Relaxed structures: amorphous Zr65Ta24Ti11 oxide

A learned potential made each cell by melting and quenching, and DFT then relaxed it at 0 K.

A cell of the glass, with its volume free (O68Ta8Ti3Zr21), relaxed in r2SCAN+rVV10:
100
Lattice="10.7615 0 0 0 10.7615 0 0 0 10.7615" pbc="T T T"
O 10.244 4.526 0.083
Ti 3.495 3.786 0.178
Zr 1.194 5.747 0.179
Zr 1.407 0.426 0.318
O 4.587 7.759 0.32
Zr 9.498 2.597 0.428
O 7.281 8.476 0.541
Ta 5.988 1.23 1.044
O 7.689 1.961 1.094
O 5.857 5.765 1.305
O 10.261 0.76 1.421
O 2.814 4.946 1.456
Zr 8.786 9.874 1.474
O 5.028 2.869 1.586
O 9.396 7.883 1.613
Zr 5.499 9.012 1.671
Zr 7.819 6.497 1.82
O 7.777 4.349 1.94
O 1.04 6.879 1.998
O 7.038 10.545 2.146
O 4.668 0.215 2.213
O 1.832 10.698 2.255
O 10.291 3.116 2.388
Zr 5.643 4.39 2.853
O 9.479 5.821 2.992
O 6.672 7.883 2.955
O 3.915 8.505 3.043
O 10.071 9.615 3.183
Zr 2.601 6.58 3.35
Ta 10.464 7.674 3.253
Zr 0.302 0.969 3.421
Ta 8.883 3.881 3.422
O 4.45 5.898 3.54
Zr 3.413 10.496 3.725
O 7.001 3.031 3.856
O 2.154 1.575 4.1
O 6.95 5.596 4.126
O 1.377 8.181 4.145
O 9.268 1.928 4.23
O 1.453 5.403 4.451
O 4.527 3.457 4.612
Zr 5.514 7.368 4.606
O 4.515 1.029 5.131
O 9.888 7.265 5.061
O 5.317 9.309 5.079
O 0.04 0.244 5.275
Ti 5.97 2.498 5.269
O 9.148 4.435 5.265
O 3.368 7.328 5.499
O 7.104 1.012 5.553
O 2.627 10.003 5.603
Ta 9.076 0.817 5.794
Zr 2.977 2.465 5.777
O 8.556 9.744 5.84
O 0.988 3.153 6.046
O 7.244 7.511 6.018
Ti 1.872 8.519 6.037
Zr 0.236 5.105 6.076
Zr 7.411 5.421 6.174
O 5.308 5.915 6.202
Zr 5.653 10.593 6.494
O 6.882 3.479 6.578
Ta 8.98 8.101 6.613
O 3.308 4.149 6.946
Ta 3.523 5.958 6.982
O 1.559 6.363 7.013
O 0.124 8.646 7.056
O 9.168 6.124 7.199
O 9.557 1.568 7.415
O 5.077 1.943 7.405
O 2.397 1.623 7.72
O 2.346 8.624 7.929
Zr 0.503 2.445 8.004
O 4.411 10.13 8.018
O 7.038 10.637 8.022
O 10.631 4.286 8.055
O 6.983 5.269 8.362
O 8.755 8.485 8.514
Zr 6.41 3.252 8.626
O 4.082 6.535 8.658
Zr 3.926 1.055 9.012
O 5.992 8.108 8.956
Ta 0.676 8.265 8.964
Zr 9.057 5.239 9.179
Zr 3.901 8.582 9.352
Ta 7.342 9.477 9.447
O 8.284 3.256 9.496
O 10.537 6.704 9.573
O 5.003 4.331 9.843
O 2.228 4.42 9.821
O 0.287 1.879 9.987
O 5.636 1.875 9.952
Zr 5.844 6.263 10.069
O 2.049 7.488 10.115
O 0.334 9.689 10.09
O 2.932 10.278 10.106
O 8.534 10.621 10.378
O 7.881 6.136 10.551
O 5.66 10.318 10.633
O 2.929 1.981 10.713

A cell of the glass, with its volume free (O70Ta8Ti4Zr21), relaxed in r2SCAN+rVV10:
103
Lattice="10.8164 0 0 0 10.8164 0 0 0 10.8164" pbc="T T T"
O 8.538 3.759 0.106
O 2.819 4.768 0.134
O 10.089 6.346 0.074
O 6.935 1.154 0.177
O 4.879 6.651 0.375
O 10.679 1.677 0.55
O 2.093 7.188 0.499
Zr 9.053 8.155 0.573
Ta 3.807 0.582 0.841
O 0.117 9.093 0.783
O 7.076 8.674 0.934
Zr 6.663 3.156 1.013
Zr 1.574 3.178 1.122
O 5.069 9.939 1.058
O 2.193 10.373 1.204
Ti 9.325 5.037 1.259
O 8.957 10.06 1.743
Zr 0.071 0.187 1.831
O 4.621 1.91 1.817
O 8.322 6.516 1.797
Zr 3.899 5.648 1.909
Zr 7.024 10.65 1.904
O 0.204 4.622 2.106
O 5.678 4.615 2.123
O 8.074 4.192 2.547
O 7.168 1.799 2.587
O 2.972 3.9 2.622
O 1.553 1.809 2.696
Ti 6.912 5.867 3.237
O 2.652 6.453 3.242
O 10.807 7.655 3.328
O 5.152 6.663 3.376
O 10.119 0.961 3.47
Zr 0.811 5.77 3.746
O 6.406 10.038 3.656
O 3.799 0.655 3.845
Ti 3.746 2.533 3.773
Zr 7.525 2.95 4.212
O 7.554 7.475 4.162
O 3.373 8.867 4.339
O 9.603 5.673 4.404
Ta 9.369 7.738 4.55
Zr 0.478 2.001 4.626
O 5.353 2.82 4.615
O 6.843 4.919 4.723
Zr 3.934 7.001 4.979
O 9.398 3.049 5.139
O 9.096 9.516 5.072
O 0.772 4.169 5.166
O 7.682 1.104 5.267
O 2.735 2.69 5.282
Ta 3.398 10.42 5.294
Zr 7.132 9.968 5.439
O 1.563 0.205 5.496
O 1.904 6.405 5.622
O 4.013 5.058 5.781
O 10.369 1.081 6.24
O 10.114 7.183 6.235
O 5.117 10.18 6.257
Zr 9.667 4.916 6.373
O 7.383 3.273 6.477
O 5.386 7.599 6.459
Zr 5.413 3.671 6.583
Zr 2.212 4.529 6.661
O 2.738 8.571 6.8
Ta 8.691 1.864 6.898
O 7.809 8.499 7.149
Zr 1.038 7.49 7.216
O 0.031 9.387 7.272
O 3.098 0.19 7.434
O 8.238 5.809 7.411
O 7.751 0.124 7.465
Ta 0.975 0.324 7.507
O 0.472 5.43 7.649
O 5.288 1.905 7.731
O 9.85 3.304 7.697
Ta 6.839 6.938 7.846
O 1.459 2.171 7.916
O 5.819 5.183 7.893
Zr 4.35 9.028 7.862
O 3.65 3.75 8.011
Ti 9.121 9.661 7.98
O 2.658 5.996 8.448
O 9.985 0.717 8.537
Zr 3.356 1.866 8.683
O 7.95 2.223 8.789
O 4.986 7.316 8.844
Zr 6.469 0.863 9.051
O 6.043 9.615 9.096
O 0.837 7.804 9.217
O 1.457 10.408 9.267
Zr 4.431 5.293 9.444
O 9.009 9.145 9.61
Zr 9.813 2.578 9.672
O 7.208 7.225 9.702
O 4.543 0.716 9.892
Zr 1.197 5.857 9.996
O 3.646 8.991 9.978
O 5.426 3.744 10.32
O 0.42 3.952 10.277
Ta 5.598 8.343 10.579
Ta 1.748 8.938 10.562
O 2.621 1.951 10.689

A cell of the glass, with its volume free (O68Ta8Ti3Zr21), relaxed in r2SCAN+rVV10:
100
Lattice="10.5713 0 0 0 10.5713 0 0 0 10.5713" pbc="T T T"
Zr 6.902 2.648 0.336
O 1.845 6.742 0.435
O 9.706 7.499 0.402
Zr 6.545 9.268 0.529
Zr 2.783 8.698 0.606
O 6.429 4.804 0.708
O 0.857 2.453 0.793
O 8.884 2.81 0.844
O 3.419 4.515 0.756
O 9.863 0.36 0.91
O 6.58 0.668 1.042
O 0.619 4.808 1.211
O 4.579 9.382 1.451
Zr 7.873 6.422 1.56
Zr 10.198 9.093 1.697
O 8.012 8.671 1.849
O 3.302 1.63 2.191
O 5.905 2.836 2.212
Zr 4.986 4.74 2.188
O 1.6 9.659 2.171
Zr 10.177 3.364 2.366
Ta 1.722 5.928 2.38
O 5.729 6.658 2.425
O 3.059 7.44 2.521
Zr 5.192 0.892 2.569
O 8.871 4.897 2.571
O 0.336 7.079 2.79
O 6.197 9.737 3.217
Zr 4.736 8.244 3.406
Zr 2.026 0.595 3.481
O 3.229 5.014 3.458
O 8.147 6.918 3.498
O 0.414 1.848 3.552
O 0.679 4.716 3.697
O 9.803 9.192 3.68
O 8.665 2.426 3.858
Zr 7.831 8.859 4.038
O 3.795 10.164 4.09
O 5.571 4.384 4.19
Zr 9.735 5.984 4.415
O 5.734 1.457 4.518
Zr 6.984 3.073 4.865
O 6.112 7.89 4.908
Ta 9.816 1.415 5.135
O 0.638 0.016 5.198
O 2.658 1.717 5.18
Ti 3.915 4.632 5.194
O 8.156 4.872 5.223
O 0.704 7.189 5.499
O 8.575 10.5 5.451
O 8.631 7.54 5.683
O 4.563 6.089 5.811
Zr 4.382 0.658 5.904
Zr 6.783 6.284 6.016
Zr 10.244 8.928 5.965
O 4.234 2.964 6.333
O 2.258 4.495 6.268
O 0.372 2.332 6.431
O 8.425 2.359 6.395
O 10.234 4.973 6.583
O 4.476 9.264 6.622
O 6.504 4.066 6.682
Ta 2.187 2.635 6.945
Zr 1.319 6.206 7.176
O 2.882 0.766 7.448
O 5.904 1.123 7.36
Ta 8.792 4.032 7.388
O 0.999 9.124 7.528
O 8.892 9.156 7.566
O 8.021 5.779 7.801
O 3.147 6.828 7.921
O 6.038 7.041 7.889
Zr 5.268 3.044 8.161
Ta 4.513 8.259 8.161
Zr 7.501 10.527 8.22
O 10.43 7.024 8.465
O 3.221 3.19 8.589
Ta 1.666 10.492 8.777
O 10.239 0.2 8.882
O 9.788 3.557 8.906
O 1.271 1.921 8.968
O 7.105 3.695 9.026
O 1.586 5.121 8.998
O 4.943 5.033 9.057
O 3.127 9.171 9.097
O 5.854 9.505 9.071
Ti 9.846 8.72 9.175
O 8.063 1.423 9.429
Ta 6.773 5.722 9.35
Ti 3.276 5.756 9.739
O 8.239 9.405 9.874
Ta 10.019 1.731 10.149
O 4.998 2.307 10.12
Zr 10.514 5.745 10.11
O 4.177 7.286 10.207
O 0.869 9.128 10.225
O 8.536 5.437 10.313
O 2.649 0.416 10.466
Zr 2.822 2.4 10.549
O 6.759 7.253 10.499

A cell of the glass, with its volume free (O70Ta8Ti4Zr21), relaxed in r2SCAN+rVV10:
103
Lattice="10.7993 0 0 0 10.7993 0 0 0 10.7993" pbc="T T T"
Zr 3.728 5.434 0.081
Zr 5.066 8.485 0.145
O 0.068 4.858 0.171
Zr 7.95 0.745 0.308
O 0.906 2.024 0.287
O 6.272 2.026 0.354
O 9.219 7.302 0.403
O 2.538 3.823 0.686
O 3.478 0.448 1.296
O 8.797 2.203 1.331
O 2.128 6.246 1.393
Zr 7.601 6.299 1.365
O 8.931 10.033 1.399
Ti 5.258 1.08 1.473
O 6.851 4.278 1.527
Zr 0.127 6.441 1.537
Zr 2.372 2.132 1.734
O 6.661 8.327 1.681
O 3.787 8.49 1.808
Zr 2.115 9.685 1.761
O 4.579 5.807 1.908
O 0.299 8.564 1.872
O 4.495 2.648 2.106
O 9.293 5.269 2.289
O 6.69 0.282 2.411
O 1.107 0.512 2.506
Zr 8.521 3.471 2.776
Ta 7.706 9.401 2.774
O 8.888 7.835 3.047
Zr 3.034 6.856 3.089
Zr 5.347 4.329 3.286
O 6.77 6.066 3.276
O 0.753 6.651 3.524
O 1.672 2.616 3.568
O 1.966 8.839 3.732
O 9.731 2.369 3.985
O 3.432 5.063 4.001
O 10.066 10.236 4.042
Ta 10.709 8.321 4.082
Ta 0.303 1.118 4.154
O 7.017 3.377 4.186
O 4.466 2.784 4.548
O 7.057 8.941 4.543
O 3.881 10.724 4.542
Zr 7.524 6.794 4.928
O 3.977 7.61 4.941
Zr 2.462 3.62 5.176
O 1.436 0.212 5.445
O 6.571 0.604 5.447
O 9.366 7.622 5.378
Ta 4.798 1.195 5.546
O 0.991 4.903 5.494
O 5.846 5.275 5.522
O 8.558 5.082 5.612
Zr 2.774 9.258 5.72
O 0.714 8.519 5.878
O 0.64 2.434 5.992
Ta 7.084 3.792 6.342
Zr 10.285 4.343 6.538
Ta 4.382 6.39 6.501
O 6.359 7.507 6.55
Zr 6.672 9.631 6.541
O 3.188 2.015 6.551
O 8.605 2.641 6.694
O 3.475 4.72 6.688
O 8.691 9.747 6.948
O 4.675 10.315 6.94
O 5.612 2.755 6.972
Ti 9.927 8.181 7.16
Ta 1.473 1.078 7.285
O 3.075 7.709 7.277
O 10.432 6.29 7.436
O 2.204 10.158 7.648
Zr 8.677 0.903 7.95
O 7.231 4.659 8.026
O 6.759 0.26 8.142
O 10.658 0.909 8.106
O 5.049 6.121 8.204
Zr 3.888 3.331 8.29
O 8.496 7.386 8.475
O 0.083 8.876 8.508
O 2.005 2.384 8.64
O 10.552 4.038 8.604
Ti 6.66 7.021 8.673
O 6.036 8.667 8.829
Ti 5.066 10.738 8.931
O 4.41 1.535 9.117
Zr 2.167 8.487 9.074
O 2.54 4.717 9.229
Zr 9.889 5.983 9.397
O 8.161 2.165 9.47
O 3.773 9.636 9.718
O 8.994 10.477 9.719
O 5.016 4.083 9.869
Ta 1.113 3.558 10.029
Zr 6.997 3.697 10.121
O 3.497 7.275 10.148
O 0.606 7.24 10.169
O 8.257 5.191 10.394
O 6.172 6.724 10.537
Zr 10.2 9.091 10.647
O 1.352 9.718 10.67
O 5.903 10.437 10.798

A cell of the glass, with its volume free (O68Ta8Ti3Zr21), relaxed in r2SCAN+rVV10:
100
Lattice="10.7683 0 0 0 10.7683 0 0 0 10.7683" pbc="T T T"
O 5.158 4.466 0.035
Ta 8.493 6.909 0.004
Ta 5.585 0.141 0.135
O 9.924 1.123 0.126
O 5.312 1.949 0.441
O 6.568 6.504 0.419
O 1.975 5.753 0.528
O 5.558 9.026 0.633
O 0.862 8.639 0.778
Zr 3.891 3.204 1.01
O 10.389 3.076 1.428
O 8.994 5.64 1.419
O 3.744 10.582 1.424
O 2.2 2.151 1.54
O 4.109 7.2 1.502
Ta 8.524 3.78 1.565
O 9.679 10.016 1.745
O 8.425 7.861 1.753
O 8.141 1.976 2.122
O 6.406 0.092 2.164
Ti 4.346 9.043 2.237
O 6.71 4.085 2.368
O 3.877 4.752 2.41
Zr 5.782 5.955 2.368
Zr 2.388 6.348 2.391
Zr 10.016 1.217 2.537
O 0.417 6.893 2.575
Ta 0.458 8.899 2.611
O 1.01 0.03 2.846
Zr 7.739 9.433 2.843
O 4.503 2.291 2.952
O 5.911 8.192 3.01
Zr 2.941 0.915 3.177
O 2.412 8.427 3.17
Zr 9.304 6.487 3.345
Zr 6.498 1.893 3.422
O 9.394 4.395 3.418
O 8.65 0.273 3.831
O 7.331 6.364 3.784
O 4.177 10.069 3.833
O 9.791 8.525 3.872
O 2.027 5.491 4.237
O 4.827 6.156 4.254
O 10.424 2.164 4.352
O 2.358 2.586 4.44
Zr 3.729 4.083 4.457
O 7.765 2.978 4.654
O 7.322 9.064 4.864
Ta 6.064 7.532 5.031
O 2.289 0.263 5.085
O 6.529 0.92 5.212
Ta 9.428 3.758 5.236
O 5.35 3.32 5.298
O 9.885 5.851 5.35
Zr 2.994 9.18 5.364
Zr 1.039 1.683 5.834
O 1.463 7.865 5.796
Zr 8.47 10.617 5.837
O 4.669 8.363 5.991
O 10.594 10.615 6.04
O 0.405 3.789 6.191
Zr 1.249 5.723 6.162
O 3.106 4.672 6.352
Zr 6.763 2.529 6.477
O 6.952 6.802 6.456
O 8.954 1.923 6.678
O 8.234 4.422 6.673
O 8.845 8.721 7.118
Zr 0.203 8.912 7.14
Zr 8.71 6.32 7.217
O 2.293 2.224 7.412
O 2.34 9.82 7.35
O 7.224 0.188 7.466
O 10.722 6.808 7.561
O 4.95 3.502 8.145
Ta 3.084 3.748 8.095
O 1.951 5.38 8.345
O 7.178 2.857 8.501
Ti 7.707 9.64 8.624
O 9.605 10.671 8.63
O 5.287 5.977 8.736
O 6.316 8.557 8.887
Zr 8.904 1.825 8.951
O 10.528 2.915 9.072
O 7.885 5.887 9.059
O 0.769 8.792 9.064
Ti 2.639 9.897 9.135
Ta 6.328 4.485 9.359
O 4.293 10.621 9.483
O 3.113 8.083 9.638
Zr 1.315 6.766 9.726
O 7.269 0.241 10.027
O 1.472 0.358 10.004
O 2.702 3.262 9.975
Zr 5.046 7.493 10.022
O 8.779 8.669 10.052
O 10.202 6.421 10.168
Zr 10.406 9.973 10.449
Zr 0.893 2.316 10.625
O 7.876 3.769 10.59

A cell of the glass, with its volume free (O65Ta6Ti4Zr21), relaxed in r2SCAN+rVV10:
96
Lattice="10.5829 0 0 0 10.5829 0 0 0 10.5829" pbc="T T T"
O 8.106 8.557 0.019
O 7.235 5.852 0.052
O 9.8 0.784 0.177
O 4.442 6.014 0.212
O 4.139 1.707 0.276
O 6.954 0.763 0.433
O 8.649 3.199 0.414
Zr 0.192 3.953 0.365
O 5.96 3.602 0.523
Zr 3.56 4.148 0.601
O 5.239 8.641 0.569
O 1.552 10.412 0.818
O 1.782 5.299 1.022
O 9.705 5.74 1.007
O 2.961 7.896 1.077
Zr 0.925 7.068 1.445
Zr 7.58 4.521 1.517
Zr 5.54 1.754 1.706
Ti 4.731 7.044 1.891
Zr 0.115 0.868 1.998
O 0.125 2.863 1.999
O 5.984 5.678 2.249
O 9.685 9.675 2.176
Zr 2.853 9.824 2.321
O 4.163 3.33 2.435
O 4.687 0.2 2.732
O 7.217 2.576 2.711
O 1.344 8.419 2.909
O 3.523 6.083 3.089
O 5.785 7.946 3.094
O 1.718 0.666 3.276
O 8.246 4.78 3.496
O 8.49 7.358 3.523
Ta 8.81 9.181 3.707
O 7.223 10.089 3.722
O 0.513 6.303 3.761
O 9.707 1.307 3.928
O 3.519 8.806 4.025
Ta 8.507 2.817 4.114
O 2.08 3.487 4.105
Ta 3.769 4.327 4.098
Zr 6.685 6.266 4.127
O 5.663 4.414 4.534
Zr 2.233 7.288 4.501
O 10.093 3.846 4.571
Zr 5.43 9.453 4.621
Zr 1.055 1.984 4.837
Ti 9.716 5.639 4.757
O 9.714 9.466 5.33
O 3.146 5.679 5.518
O 5.664 7.298 5.52
O 5.646 0.807 5.616
O 7.583 2.645 5.657
O 8.089 6.209 5.716
O 3.923 3.21 5.77
O 2.104 0.794 5.98
Ti 5.678 2.736 6.138
O 1.87 7.995 6.316
O 7.01 9.293 6.398
O 4.345 9.429 6.448
O 10.483 2.51 6.518
O 0.131 5.567 6.473
O 5.768 4.313 7.141
Zr 6.857 7.187 7.185
Zr 8.904 9.757 7.154
Zr 2.477 9.887 7.193
Zr 3.778 4.925 7.315
Ti 5.551 0.005 7.39
Ta 0.3 3.919 7.617
O 5.134 1.883 7.74
O 2.124 3.605 7.691
O 0.322 9.229 7.77
O 8.718 7.979 8.049
Zr 0.957 7.215 8.091
O 7.796 5.718 8.318
O 5.156 6.335 8.254
O 9.55 0.652 8.364
O 2.662 6.24 8.488
O 7.201 0.149 8.633
O 4.088 10.529 8.618
O 1.729 0.743 8.681
O 7.392 2.937 8.688
O 5.855 8.623 8.695
Zr 3.377 1.899 9.035
O 10.551 5.535 9.012
O 2.356 8.637 8.976
O 10.125 3.001 9.124
O 4.212 3.911 9.196
Zr 6.273 4.58 9.205
Zr 4.043 7.642 9.547
Ta 8.44 1.733 9.586
Zr 0.481 10.139 9.653
Zr 8.875 6.692 9.809
O 0.198 7.898 10.209
Ta 6.65 9.548 10.231
O 2.017 3.095 10.373
